Relaxed structures from a DFT study of Ru substituting for Al at the coincidence interface of RuAl(110) with Si-terminated 3C-SiC(111)

They can include metastable forms and reference structures, such as a clean host or a free molecule. Learned potentials proposed many of the starting structures, and made any amorphous part.

A periodic cell (Al63Ru65), relaxed in r2SCAN:
128
Lattice="11.9321 0 0 0 11.9321 0 0 0 11.9321" pbc="T T T"
Ru 5.969 5.97 0.002
Ru 8.944 5.969 0.002
Ru 5.969 8.945 0.002
Ru 8.945 8.946 0.003
Ru 1.491 1.491 1.492
Al 4.478 1.492 1.491
Al 7.457 1.491 1.492
Al 10.436 1.491 1.493
Al 1.491 4.476 1.492
Al 4.482 4.482 1.491
Al 7.457 4.467 1.492
Al 10.431 4.483 1.493
Al 1.491 7.457 1.492
Al 4.467 7.458 1.492
Al 7.457 7.457 1.492
Al 10.447 7.457 1.492
Al 1.49 10.439 1.492
Al 4.483 10.432 1.491
Al 7.456 10.448 1.492
Al 10.431 10.432 1.493
Ru 2.989 2.986 2.991
Ru 5.955 2.986 2.986
Ru 8.958 2.986 2.987
Ru 11.926 2.987 2.991
Ru 2.985 5.955 2.986
Ru 5.969 5.969 2.982
Ru 8.944 5.97 2.982
Ru 11.928 5.955 2.986
Ru 5.969 8.946 2.982
Ru 8.944 8.945 2.982
Ru 2.985 8.96 2.986
Ru 11.929 8.96 2.986
Ru 2.989 11.928 2.99
Ru 5.955 11.93 2.987
Ru 8.958 11.929 2.987
Ru 11.926 11.929 2.991
Al 1.49 1.491 4.48
Al 4.484 1.492 4.485
Al 7.456 1.491 4.468
Al 10.43 1.492 4.485
Al 1.491 4.483 4.484
Al 4.493 4.494 4.494
Al 7.456 4.474 4.475
Al 10.42 4.494 4.494
Al 1.49 7.457 4.467
Al 4.474 7.457 4.474
Al 7.456 7.457 4.474
Al 10.441 7.457 4.474
Al 1.491 10.432 4.483
Al 4.493 10.421 4.494
Al 7.456 10.441 4.475
Al 10.42 10.421 4.494
Ru 5.968 0.002 5.971
Ru 8.945 0.002 5.97
Ru 2.985 2.986 5.957
Ru 5.968 2.981 5.971
Ru 8.944 2.981 5.971
Ru 11.928 2.986 5.957
Ru 0.001 5.969 5.97
Ru 2.98 5.97 5.97
Ru 5.969 5.971 5.971
Ru 8.944 5.971 5.971
Ru 0.001 8.946 5.97
Ru 2.98 8.945 5.969
Ru 5.969 8.944 5.971
Ru 8.944 8.944 5.97
Ru 2.986 11.929 5.957
Ru 11.928 11.928 5.957
Al 1.491 1.491 7.458
Al 4.466 1.491 7.458
Al 7.457 1.491 7.458
Al 10.447 1.491 7.458
Al 1.49 4.467 7.458
Al 4.474 4.475 7.458
Al 7.457 4.474 7.458
Al 10.44 4.475 7.458
Al 1.49 7.457 7.458
Al 4.472 7.457 7.458
Al 7.457 7.457 7.458
Al 10.441 7.457 7.458
Al 1.491 10.448 7.458
Al 4.474 10.44 7.458
Al 7.457 10.441 7.458
Al 10.439 10.44 7.458
Ru 5.969 0.002 8.946
Ru 8.945 0.002 8.945
Ru 5.968 2.981 8.946
Ru 8.945 2.981 8.946
Ru 0.001 5.97 8.947
Ru 2.98 5.969 8.946
Ru 5.969 5.971 8.946
Ru 8.944 5.971 8.946
Ru 0.001 8.945 8.946
Ru 2.98 8.946 8.946
Ru 5.969 8.944 8.946
Ru 8.944 8.944 8.945
Ru 2.985 2.986 8.959
Ru 11.928 2.986 8.959
Ru 2.985 11.929 8.96
Ru 11.928 11.928 8.96
Al 1.491 1.492 10.436
Al 4.483 1.491 10.432
Al 7.457 1.491 10.448
Al 10.43 1.491 10.431
Al 1.49 4.483 10.433
Al 4.493 4.494 10.423
Al 7.457 4.474 10.441
Al 10.42 4.494 10.422
Al 1.491 7.458 10.449
Al 4.473 7.458 10.442
Al 7.457 7.458 10.443
Al 10.44 7.458 10.443
Al 1.49 10.432 10.433
Al 4.493 10.421 10.422
Al 7.457 10.441 10.441
Al 10.42 10.421 10.422
Ru 2.987 2.986 11.925
Ru 5.956 2.986 11.929
Ru 8.959 2.985 11.93
Ru 11.925 2.987 11.927
Ru 2.985 5.955 11.93
Ru 11.929 5.955 11.93
Ru 2.985 8.96 11.931
Ru 11.928 8.96 11.93
Ru 2.987 11.928 11.926
Ru 5.956 11.929 11.929
Ru 8.958 11.929 11.93
Ru 11.925 11.929 11.926

A periodic cell (Al63Ru65, net moment 2.7 μB), relaxed in r2SCAN:
128
Lattice="11.9321 0 0 0 11.9321 0 0 0 11.9321" pbc="T T T"
Ru 5.969 5.969 0.002
Ru 8.945 5.968 0.002
Ru 5.968 8.946 0.002
Ru 8.945 8.947 0.002
Ru 1.491 1.492 1.492
Al 4.479 1.492 1.491
Al 7.457 1.491 1.492
Al 10.434 1.491 1.493
Al 1.491 4.478 1.492
Al 4.481 4.482 1.491
Al 7.457 4.468 1.492
Al 10.431 4.482 1.493
Al 1.491 7.457 1.492
Al 4.468 7.458 1.492
Al 7.457 7.457 1.492
Al 10.445 7.457 1.492
Al 1.49 10.437 1.492
Al 4.482 10.433 1.491
Al 7.456 10.447 1.492
Al 10.432 10.433 1.493
Ru 2.99 2.988 2.991
Ru 5.958 2.986 2.986
Ru 8.955 2.986 2.987
Ru 11.925 2.989 2.991
Ru 2.985 5.958 2.986
Ru 5.968 5.968 2.982
Ru 8.945 5.969 2.982
Ru 11.928 5.958 2.986
Ru 5.968 8.947 2.982
Ru 8.945 8.946 2.982
Ru 2.985 8.956 2.986
Ru 11.929 8.956 2.986
Ru 2.989 11.927 2.99
Ru 5.957 11.93 2.986
Ru 8.955 11.929 2.987
Ru 11.925 11.927 2.992
Al 1.491 1.492 4.481
Al 4.482 1.491 4.484
Al 7.456 1.491 4.47
Al 10.431 1.492 4.483
Al 1.491 4.482 4.482
Al 4.493 4.493 4.494
Al 7.456 4.475 4.476
Al 10.421 4.493 4.493
Al 1.49 7.457 4.469
Al 4.474 7.457 4.474
Al 7.456 7.457 4.474
Al 10.44 7.457 4.475
Al 1.491 10.433 4.482
Al 4.493 10.422 4.494
Al 7.456 10.441 4.476
Al 10.42 10.421 4.493
Ru 5.967 0.001 5.97
Ru 8.946 0.001 5.969
Ru 2.986 2.986 5.959
Ru 5.967 2.981 5.97
Ru 8.945 2.981 5.969
Ru 11.929 2.986 5.959
Ru 0.001 5.968 5.969
Ru 2.981 5.969 5.969
Ru 5.969 5.971 5.971
Ru 8.944 5.971 5.971
Ru 0.001 8.947 5.969
Ru 2.981 8.946 5.969
Ru 5.969 8.944 5.971
Ru 8.944 8.944 5.971
Ru 2.985 11.929 5.959
Ru 11.928 11.929 5.959
Al 1.491 1.491 7.458
Al 4.467 1.491 7.459
Al 7.457 1.491 7.458
Al 10.446 1.491 7.458
Al 1.49 4.469 7.458
Al 4.474 4.475 7.459
Al 7.457 4.473 7.458
Al 10.44 4.475 7.458
Al 1.491 7.457 7.458
Al 4.472 7.457 7.459
Al 7.457 7.457 7.458
Al 10.441 7.457 7.458
Al 1.491 10.447 7.458
Al 4.474 10.44 7.459
Al 7.457 10.442 7.458
Al 10.439 10.44 7.458
Ru 5.968 0.002 8.947
Ru 8.946 0.002 8.946
Ru 5.968 2.981 8.947
Ru 8.946 2.981 8.946
Ru 0.001 5.969 8.948
Ru 2.98 5.968 8.947
Ru 5.97 5.971 8.946
Ru 8.944 5.971 8.945
Ru 0 8.946 8.947
Ru 2.981 8.947 8.947
Ru 5.97 8.944 8.945
Ru 8.944 8.944 8.945
Ru 2.985 2.986 8.957
Ru 11.928 2.986 8.957
Ru 2.985 11.929 8.957
Ru 11.928 11.929 8.957
Al 1.49 1.491 10.435
Al 4.482 1.491 10.433
Al 7.457 1.491 10.447
Al 10.431 1.491 10.433
Al 1.49 4.482 10.434
Al 4.493 4.494 10.423
Al 7.457 4.474 10.441
Al 10.421 4.493 10.423
Al 1.491 7.458 10.447
Al 4.473 7.458 10.441
Al 7.457 7.458 10.443
Al 10.439 7.457 10.442
Al 1.49 10.432 10.434
Al 4.493 10.422 10.423
Al 7.457 10.441 10.441
Al 10.421 10.422 10.423
Ru 2.988 2.988 11.924
Ru 5.958 2.986 11.929
Ru 8.956 2.985 11.93
Ru 11.924 2.988 11.926
Ru 2.985 5.959 11.93
Ru 11.929 5.959 11.93
Ru 2.985 8.957 11.93
Ru 11.928 8.957 11.93
Ru 2.988 11.927 11.925
Ru 5.958 11.929 11.929
Ru 8.956 11.93 11.93
Ru 11.924 11.927 11.925

A periodic cell (Al77C80Ru79Si80), relaxed in r2SCAN with the first 66 atoms held:
316
Lattice="-8.9482 8.4365 0 -5.9655 -12.6547 0 -0.5415 -0.1772 22.9711" pbc="T T T"
Si -8.289 -10.577 20.204
Si -5.266 -9.76 20.234
Si -10.53 -8.459 20.198
Si -4.512 -6.818 20.2
Si -12.781 -6.377 20.186
Si -9.772 -5.571 20.23
Si -6.78 -4.674 20.187
Si -14.988 -4.277 20.176
Si -3.815 -3.89 20.176
Si -11.979 -3.455 20.225
Si -9.026 -2.583 20.207
Si -6.049 -1.75 20.206
Si -3.044 -0.958 20.249
Si -11.249 -0.465 20.199
Si -8.294 0.38 20.213
Si -5.274 1.254 20.211
Si -10.504 2.497 20.154
Si -7.533 3.328 20.23
Si -9.776 5.386 20.202
Si -7.515 -7.658 20.253
C -7.003 -9.369 20.807
C -9.242 -7.257 20.842
C -3.278 -5.556 20.793
C -11.516 -5.171 20.834
C -8.513 -4.281 20.769
C -5.529 -3.414 20.829
C -2.553 -2.675 20.818
C -10.742 -2.168 20.755
C -12.961 -0.067 20.777
C -10.011 0.809 20.804
C -7.011 1.589 20.839
C -9.258 3.713 20.79
C -6.299 4.602 20.774
C -8.579 6.693 20.828
C -6.235 -6.356 20.936
C -13.73 -3.068 20.883
C -7.768 -1.312 20.882
C -4.812 -0.457 20.858
C -1.851 0.372 20.894
C -4.04 2.533 20.858
Ru -6.372 -0.106 22.499
Ru -6.388 -4.475 22.636
Ru -15.377 -4.432 22.608
Ru -3.488 -0.151 22.619
Ru -9.481 -8.559 22.699
Ru -6.478 -8.618 22.744
Ru -3.326 -4.41 22.695
Ru -9.369 -4.341 22.678
Ru -9.439 -0.077 22.74
Al -11.008 1.851 22.734
Al -10.937 -6.439 22.801
Ru -12.351 -4.352 22.76
Al -4.968 -2.362 22.795
Al -2.024 -2.256 22.817
Al -10.909 -2.214 22.808
Al -7.884 -2.237 22.832
Al -7.847 1.945 22.787
Ru -6.439 4.141 22.818
Al -7.944 6.161 22.79
Al -7.885 -10.7 22.891
Al -7.975 -6.51 22.857
Al -4.991 -6.472 22.894
Al -13.923 -2.303 22.874
Ru -12.575 -0.149 22.872
Al -4.851 2.02 22.853
Ru -9.382 3.953 22.886
Al -7.367 -4.183 1.832
Al -4.386 -4.202 1.837
Ru -5.878 -2.084 1.836
Ru -8.898 2.178 1.822
Ru -8.883 6.323 1.835
Ru -5.902 -10.546 1.91
Al -10.319 -8.411 1.906
Al -7.411 -8.409 1.86
Ru -11.857 -6.304 1.898
Ru -8.896 -6.269 1.891
Ru -5.914 -6.301 1.932
Al -13.355 -4.202 1.902
Al -10.402 -4.17 1.912
Ru -11.869 -2.058 1.888
Ru -8.866 -2.086 1.86
Ru -2.931 -2.063 1.863
Al -10.328 0.019 1.907
Al -7.372 0.028 1.863
Al -4.419 0.021 1.852
Al -1.396 0.002 1.889
Ru -11.864 2.104 1.905
Ru -5.876 2.127 1.855
Ru -2.893 2.098 1.906
Al -4.471 -8.419 1.982
Al -7.35 4.247 1.986
Al -10.453 4.254 1.951
Al -7.367 -10.542 4.035
Ru -8.857 -8.424 3.983
Ru -5.914 -8.424 4.016
Al -10.37 -6.309 4.017
Al -7.393 -6.3 4.016
Al -4.402 -6.31 4.039
Ru -14.84 -4.212 3.996
Ru -11.873 -4.203 4.002
Ru -8.872 -4.188 3.971
Ru -5.884 -4.189 3.961
Ru -2.937 -4.197 4.005
Al -13.352 -2.087 4.029
Al -10.376 -2.078 3.996
Al -7.379 -2.079 3.985
Al -4.394 -2.081 4.002
Al -1.422 -2.092 3.998
Ru -11.859 0.032 4.018
Ru -8.872 0.036 3.979
Ru -5.892 0.022 3.964
Ru -2.907 0.014 3.989
Al -10.366 2.134 4.014
Al -7.405 2.134 3.983
Al -4.403 2.125 4.009
Ru -8.901 4.238 3.997
Ru -5.879 4.232 3.993
Al -7.4 6.335 3.998
Al -10.363 -8.422 6.056
Al -7.353 -8.428 6.09
Al -4.408 -8.407 6.119
Ru -11.882 -6.317 6.122
Ru -8.859 -6.313 6.116
Ru -5.897 -6.306 6.147
Al -13.365 -4.198 6.107
Al -10.369 -4.193 6.057
Al -7.381 -4.189 6.055
Al -4.397 -4.201 6.114
Ru -11.863 -2.072 6.142
Ru -8.89 -2.079 6.093
Ru -5.88 -2.098 6.101
Ru -2.89 -2.099 6.149
Al -10.372 0.033 6.103
Al -7.383 0.022 6.08
Al -4.396 0.008 6.07
Al -1.409 0.012 6.11
Ru -8.887 2.14 6.144
Ru -5.912 2.135 6.103
Ru -2.899 2.116 6.119
Al -10.37 4.238 6.122
Al -7.413 4.234 6.054
Ru -8.884 6.339 6.144
Ru -5.877 -10.531 6.16
Ru -11.854 2.147 6.156
Ru -8.877 -8.422 8.143
Ru -8.885 -4.199 8.142
Al -7.398 -2.087 8.14
Al -4.424 2.098 8.131
Al -7.376 -10.547 8.221
Al -10.347 -6.296 8.159
Ru -14.843 -4.227 8.244
Ru -11.844 -4.197 8.177
Ru -5.92 -4.24 8.191
Al -4.379 -2.134 8.235
Al -10.392 -2.049 8.227
Ru -8.88 0.047 8.198
Ru -5.86 -0.006 8.168
Ru -2.912 -0.037 8.234
Ru -11.873 0.095 8.249
Al -7.371 2.114 8.239
Ru -8.832 4.257 8.249
Ru -5.897 4.254 8.161
Ru -5.9 -8.378 8.259
Al -7.406 -6.315 8.282
Al -4.413 -6.293 8.297
Ru -2.884 -4.192 8.277
Al -13.319 -2.064 8.286
Al -1.398 -2.104 8.336
Al -10.345 2.153 8.323
Al -7.397 6.378 8.286
Ru -10.388 -8.49 10.225
Al -7.452 -8.482 10.202
Al -7.494 -4.182 10.179
Al -4.501 -4.207 10.156
Al -13.249 -4.104 10.197
Al -10.323 -4.105 10.194
Al -7.314 -0.008 10.19
Al -10.388 0.088 10.237
Al -10.238 4.206 10.231
Al -7.311 4.263 10.234
Al -4.422 -8.434 10.285
Ru -11.802 -6.319 10.34
Ru -8.859 -2.064 10.283
Ru -5.954 -2.112 10.263
Al -4.408 -0.106 10.272
Al -1.466 0.012 10.258
Ru -5.761 2.068 10.345
Ru -2.936 2.107 10.298
Ru -5.894 -10.54 10.363
Ru -9.044 -6.322 10.377
Ru -11.799 -2.047 10.459
Ru -8.74 2.072 10.541
Ru -11.954 2.223 10.652
Ru -6.075 -6.283 10.81
Ru -8.796 6.525 10.777
Ru -2.883 -2.307 10.858
Si -10.405 2.406 12.536
Si -8.328 -10.543 12.591
Si -5.371 -9.772 12.584
Si -10.558 -8.48 12.609
Si -4.517 -6.827 12.608
Si -12.741 -6.383 12.56
Si -9.747 -5.513 12.592
Si -15.015 -4.193 12.625
Si -12.004 -3.296 12.62
Si -9.045 -2.535 12.62
Si -6.075 -1.656 12.578
Si -11.323 -0.582 12.638
Si -5.372 1.329 12.639
Si -7.619 3.251 12.629
Si -7.61 -7.572 12.656
Si -6.789 -4.629 12.676
Si -3.858 -3.782 12.65
Si -3.125 -0.778 12.704
Si -8.339 0.488 12.658
Si -9.814 5.435 12.668
C -3.286 -5.51 13.132
C -6.291 -6.353 13.201
C -11.514 -5.061 13.193
C -2.592 -2.521 13.215
C -6.347 4.577 13.247
C -8.531 6.722 13.174
C -7.086 -9.278 13.27
C -9.324 -7.201 13.305
C -8.526 -4.236 13.282
C -5.559 -3.37 13.29
C -13.758 -2.988 13.309
C -7.798 -1.246 13.265
C -4.848 -0.387 13.287
C -13.049 -0.076 13.271
C -1.83 0.423 13.287
C -10.084 0.743 13.311
C -4.082 2.517 13.331
C -9.328 3.76 13.301
C -10.736 -2.17 13.405
C -7.072 1.653 13.396
Si -3.304 -5.54 15.106
Si -11.522 -5.092 15.124
Si -6.32 4.592 15.143
Si -8.542 6.705 15.134
Si -7.07 -9.299 15.162
Si -9.3 -7.206 15.182
Si -6.294 -6.37 15.154
Si -8.537 -4.246 15.169
Si -5.564 -3.392 15.168
Si -13.767 -2.987 15.177
Si -2.6 -2.548 15.162
Si -10.765 -2.155 15.23
Si -7.8 -1.276 15.165
Si -4.831 -0.416 15.176
Si -13.03 -0.058 15.159
Si -1.834 0.408 15.175
Si -10.049 0.777 15.179
Si -7.058 1.659 15.228
Si -4.073 2.511 15.194
Si -9.307 3.754 15.17
C -5.041 -5.107 15.735
C -6.553 -10.993 15.795
C -8.786 -8.887 15.825
C -5.806 -8.055 15.789
C -11.041 -6.784 15.772
C -8.026 -5.948 15.781
C -13.268 -4.693 15.762
C -10.271 -3.86 15.818
C -7.288 -2.98 15.792
C -4.317 -2.126 15.783
C -12.516 -1.738 15.813
C -1.332 -1.307 15.76
C -9.52 -0.889 15.831
C -6.55 -0.033 15.834
C -3.562 0.811 15.818
C -11.786 1.218 15.768
C -8.81 2.064 15.805
C -5.807 2.924 15.822
C -11.048 4.185 15.75
C -8.054 5.018 15.772
Si -6.549 -10.997 17.683
Si -8.781 -8.887 17.708
Si -5.795 -8.065 17.695
Si -11.033 -6.792 17.673
Si -8.026 -5.956 17.687
Si -5.045 -5.116 17.652
Si -13.261 -4.69 17.666
Si -10.271 -3.855 17.705
Si -7.288 -2.99 17.681
Si -4.312 -2.147 17.684
Si -12.507 -1.737 17.695
Si -1.331 -1.32 17.679
Si -9.522 -0.885 17.697
Si -6.546 -0.032 17.71
Si -3.561 0.807 17.703
Si -11.772 1.211 17.665
Si -8.788 2.059 17.685
Si -5.798 2.925 17.695
Si -11.036 4.171 17.659
Si -8.046 5.006 17.675
C -8.278 -10.592 18.323
C -5.288 -9.767 18.321
C -10.517 -8.47 18.303
C -7.513 -7.632 18.339
C -4.552 -6.797 18.3
C -12.777 -6.378 18.293
C -9.769 -5.55 18.32
C -6.771 -4.694 18.288
C -15.006 -4.264 18.29
C -3.817 -3.846 18.276
C -12.017 -3.442 18.313
C -9.009 -2.581 18.315
C -6.038 -1.73 18.321
C -3.065 -0.897 18.335
C -11.256 -0.47 18.292
C -8.278 0.372 18.324
C -5.287 1.233 18.327
C -10.527 2.476 18.272
C -7.535 3.312 18.313
C -9.781 5.423 18.289

A periodic cell (Al77C80Ru79Si80), relaxed in r2SCAN with the first 66 atoms held:
316
Lattice="-8.9482 8.4365 0 -5.9655 -12.6547 0 -0.5415 -0.1772 22.9711" pbc="T T T"
Si -8.289 -10.577 20.204
Si -5.266 -9.76 20.234
Si -10.53 -8.459 20.198
Si -4.512 -6.818 20.2
Si -12.781 -6.377 20.186
Si -9.772 -5.571 20.23
Si -6.78 -4.674 20.187
Si -14.988 -4.277 20.176
Si -3.815 -3.89 20.176
Si -11.979 -3.455 20.225
Si -9.026 -2.583 20.207
Si -6.049 -1.75 20.206
Si -3.044 -0.958 20.249
Si -11.249 -0.465 20.199
Si -8.294 0.38 20.213
Si -5.274 1.254 20.211
Si -10.504 2.497 20.154
Si -7.533 3.328 20.23
Si -9.776 5.386 20.202
Si -7.515 -7.658 20.253
C -7.003 -9.369 20.807
C -9.242 -7.257 20.842
C -3.278 -5.556 20.793
C -11.516 -5.171 20.834
C -8.513 -4.281 20.769
C -5.529 -3.414 20.829
C -2.553 -2.675 20.818
C -10.742 -2.168 20.755
C -12.961 -0.067 20.777
C -10.011 0.809 20.804
C -7.011 1.589 20.839
C -9.258 3.713 20.79
C -6.299 4.602 20.774
C -8.579 6.693 20.828
C -6.235 -6.356 20.936
C -13.73 -3.068 20.883
C -7.768 -1.312 20.882
C -4.812 -0.457 20.858
C -1.851 0.372 20.894
C -4.04 2.533 20.858
Ru -6.372 -0.106 22.499
Ru -6.388 -4.475 22.636
Ru -15.377 -4.432 22.608
Ru -3.488 -0.151 22.619
Ru -9.481 -8.559 22.699
Ru -6.478 -8.618 22.744
Ru -3.326 -4.41 22.695
Ru -9.369 -4.341 22.678
Ru -9.439 -0.077 22.74
Al -11.008 1.851 22.734
Al -10.937 -6.439 22.801
Ru -12.351 -4.352 22.76
Al -4.968 -2.362 22.795
Al -2.024 -2.256 22.817
Al -10.909 -2.214 22.808
Al -7.884 -2.237 22.832
Al -7.847 1.945 22.787
Ru -6.439 4.141 22.818
Al -7.944 6.161 22.79
Al -7.885 -10.7 22.891
Al -7.975 -6.51 22.857
Al -4.991 -6.472 22.894
Al -13.923 -2.303 22.874
Ru -12.575 -0.149 22.872
Al -4.851 2.02 22.853
Ru -9.382 3.953 22.886
Al -7.364 -4.176 1.831
Al -4.385 -4.196 1.837
Ru -5.876 -2.075 1.836
Ru -8.896 2.189 1.825
Ru -8.88 6.33 1.837
Ru -5.899 -10.537 1.91
Al -10.316 -8.401 1.904
Al -7.41 -8.401 1.864
Ru -11.855 -6.293 1.899
Ru -8.893 -6.26 1.891
Ru -5.914 -6.294 1.933
Al -13.355 -4.194 1.902
Al -10.397 -4.162 1.913
Ru -11.867 -2.05 1.886
Ru -8.864 -2.078 1.86
Ru -2.928 -2.055 1.863
Al -10.325 0.028 1.905
Al -7.37 0.036 1.859
Al -4.415 0.028 1.853
Al -1.391 0.01 1.89
Ru -11.86 2.115 1.905
Ru -5.874 2.138 1.855
Ru -2.891 2.106 1.904
Al -4.471 -8.41 1.984
Al -10.446 4.265 1.955
Al -7.348 4.258 1.987
Al -7.365 -10.524 4.033
Ru -8.858 -8.406 3.986
Ru -5.912 -8.407 4.019
Al -10.362 -6.287 4.015
Al -7.392 -6.287 4.024
Al -4.395 -6.295 4.039
Ru -14.834 -4.191 4
Ru -11.868 -4.181 4.002
Ru -8.864 -4.173 3.973
Ru -5.88 -4.178 3.964
Ru -2.933 -4.179 4.003
Al -13.344 -2.067 4.029
Al -10.371 -2.063 3.993
Al -7.375 -2.063 3.983
Al -4.391 -2.064 4.001
Al -1.413 -2.075 4.002
Ru -11.848 0.049 4.015
Ru -5.888 0.039 3.959
Ru -2.899 0.029 3.99
Ru -8.866 0.055 3.977
Al -4.398 2.14 4.004
Al -10.36 2.155 4.021
Al -7.4 2.153 3.983
Ru -8.888 4.256 4.004
Ru -5.874 4.253 3.993
Al -7.395 6.356 3.999
Al -10.374 -8.396 6.064
Al -7.365 -8.406 6.099
Al -4.391 -8.387 6.104
Ru -11.873 -6.272 6.106
Ru -8.854 -6.294 6.127
Al -13.36 -4.167 6.114
Al -10.357 -4.173 6.056
Al -7.374 -4.164 6.054
Al -4.394 -4.172 6.11
Ru -5.877 -2.068 6.095
Ru -2.88 -2.074 6.147
Ru -11.846 -2.049 6.145
Ru -8.888 -2.049 6.092
Al -7.378 0.048 6.078
Al -4.383 0.034 6.071
Al -1.401 0.034 6.112
Al -10.364 0.066 6.104
Ru -5.906 2.149 6.092
Ru -2.9 2.143 6.113
Al -10.362 4.263 6.117
Al -7.374 4.264 6.08
Ru -5.869 -10.499 6.157
Ru -5.885 -6.296 6.156
Ru -11.851 2.175 6.161
Ru -8.872 2.173 6.151
Ru -8.868 6.363 6.154
Ru -8.883 -4.153 8.133
Al -7.399 -2.042 8.13
Al -4.422 2.146 8.12
Al -7.373 -10.531 8.187
Ru -8.835 -8.396 8.173
Al -10.356 -6.266 8.159
Ru -11.83 -4.153 8.179
Ru -5.912 -4.185 8.184
Al -4.371 -2.097 8.223
Al -10.372 -1.997 8.248
Ru -5.845 0.03 8.159
Ru -2.904 -0.006 8.247
Ru -11.878 0.132 8.246
Ru -8.868 0.095 8.199
Ru -8.83 4.292 8.242
Ru -5.879 4.292 8.178
Ru -5.911 -8.359 8.269
Al -7.368 -6.266 8.286
Al -4.42 -6.252 8.312
Ru -14.831 -4.194 8.265
Ru -2.873 -4.16 8.267
Al -1.39 -2.071 8.336
Al -13.306 -2.035 8.272
Al -10.338 2.186 8.325
Al -7.33 2.166 8.26
Al -7.363 6.403 8.299
Al -10.324 -8.372 10.142
Al -4.479 -4.147 10.144
Al -13.233 -4.095 10.202
Al -7.504 -4.13 10.169
Al -10.302 -4.014 10.192
Al -10.388 0.122 10.234
Al -7.252 0.088 10.188
Al -10.222 4.234 10.229
Al -7.313 4.287 10.218
Ru -5.894 -10.461 10.334
Al -4.428 -8.361 10.288
Ru -8.995 -6.232 10.328
Ru -5.958 -2.073 10.25
Ru -8.817 -1.992 10.312
Al -4.416 -0.096 10.286
Al -1.451 0.037 10.263
Ru -2.9 2.108 10.29
Ru -7.514 -8.439 10.357
Ru -11.768 -6.267 10.381
Ru -5.669 2.139 10.359
Ru -11.825 -2.007 10.454
Ru -8.735 2.105 10.537
Ru -6.019 -6.159 10.702
Ru -11.931 2.275 10.661
Ru -8.792 6.555 10.804
Ru -2.873 -2.286 10.858
Si -10.406 2.398 12.536
Si -8.337 -10.563 12.617
Si -5.377 -9.784 12.591
Si -7.627 -7.652 12.611
Si -4.548 -6.817 12.597
Si -12.752 -6.407 12.565
Si -9.752 -5.535 12.558
Si -15.017 -4.224 12.639
Si -3.866 -3.796 12.645
Si -12.007 -3.303 12.609
Si -9.05 -2.549 12.626
Si -6.083 -1.669 12.576
Si -11.332 -0.592 12.628
Si -5.367 1.315 12.637
Si -7.632 3.231 12.618
Si -10.604 -8.528 12.684
Si -6.786 -4.66 12.653
Si -3.135 -0.795 12.713
Si -8.342 0.466 12.655
Si -9.821 5.42 12.674
C -3.298 -5.522 13.128
C -6.326 -6.394 13.183
C -11.517 -5.079 13.172
C -2.6 -2.539 13.217
C -8.536 6.699 13.188
C -7.083 -9.328 13.296
C -9.335 -7.235 13.278
C -8.53 -4.257 13.265
C -5.569 -3.387 13.285
C -13.763 -3.006 13.299
C -7.804 -1.263 13.271
C -4.854 -0.403 13.295
C -13.06 -0.077 13.257
C -1.836 0.4 13.29
C -10.088 0.731 13.303
C -9.334 3.748 13.306
C -6.373 4.557 13.265
C -10.743 -2.18 13.401
C -7.074 1.636 13.391
C -4.08 2.491 13.364
Si -6.31 -6.388 15.137
Si -3.311 -5.551 15.101
Si -11.524 -5.106 15.115
Si -8.548 6.692 15.142
Si -7.07 -9.321 15.176
Si -9.304 -7.221 15.169
Si -8.542 -4.26 15.156
Si -5.57 -3.405 15.161
Si -13.77 -2.999 15.172
Si -2.606 -2.561 15.164
Si -10.771 -2.165 15.226
Si -7.806 -1.289 15.167
Si -4.837 -0.43 15.18
Si -13.038 -0.064 15.15
Si -1.838 0.394 15.182
Si -10.054 0.767 15.174
Si -7.063 1.645 15.224
Si -4.072 2.495 15.22
Si -9.313 3.742 15.174
Si -6.333 4.579 15.159
C -5.051 -5.123 15.725
C -6.555 -11.013 15.804
C -8.786 -8.897 15.831
C -5.812 -8.067 15.788
C -11.045 -6.797 15.767
C -8.037 -5.96 15.773
C -13.269 -4.705 15.757
C -10.276 -3.871 15.809
C -7.295 -2.994 15.788
C -4.322 -2.139 15.784
C -12.522 -1.745 15.806
C -1.337 -1.32 15.764
C -9.526 -0.899 15.829
C -6.555 -0.045 15.836
C -3.565 0.795 15.827
C -11.79 1.208 15.763
C -8.814 2.053 15.803
C -5.813 2.91 15.828
C -11.055 4.173 15.751
C -8.063 5.006 15.781
Si -5.05 -5.125 17.645
Si -6.549 -11.007 17.689
Si -8.782 -8.891 17.712
Si -5.798 -8.071 17.694
Si -11.035 -6.798 17.67
Si -8.031 -5.963 17.682
Si -13.262 -4.697 17.664
Si -10.274 -3.861 17.7
Si -7.292 -2.998 17.679
Si -4.316 -2.156 17.684
Si -12.51 -1.741 17.692
Si -1.334 -1.328 17.682
Si -9.525 -0.892 17.695
Si -6.549 -0.04 17.711
Si -3.563 0.797 17.709
Si -11.775 1.205 17.662
Si -8.791 2.051 17.684
Si -5.803 2.918 17.699
Si -11.041 4.163 17.66
Si -8.05 4.999 17.681
C -8.28 -10.598 18.325
C -5.29 -9.772 18.321
C -10.52 -8.476 18.303
C -7.515 -7.636 18.34
C -4.554 -6.803 18.298
C -12.778 -6.383 18.292
C -9.772 -5.556 18.318
C -6.775 -4.701 18.285
C -15.007 -4.272 18.291
C -3.821 -3.854 18.275
C -12.019 -3.446 18.31
C -9.012 -2.587 18.312
C -6.042 -1.737 18.32
C -3.067 -0.905 18.337
C -11.259 -0.476 18.29
C -8.281 0.365 18.324
C -5.289 1.226 18.328
C -10.53 2.47 18.271
C -7.538 3.305 18.315
C -9.785 5.416 18.29
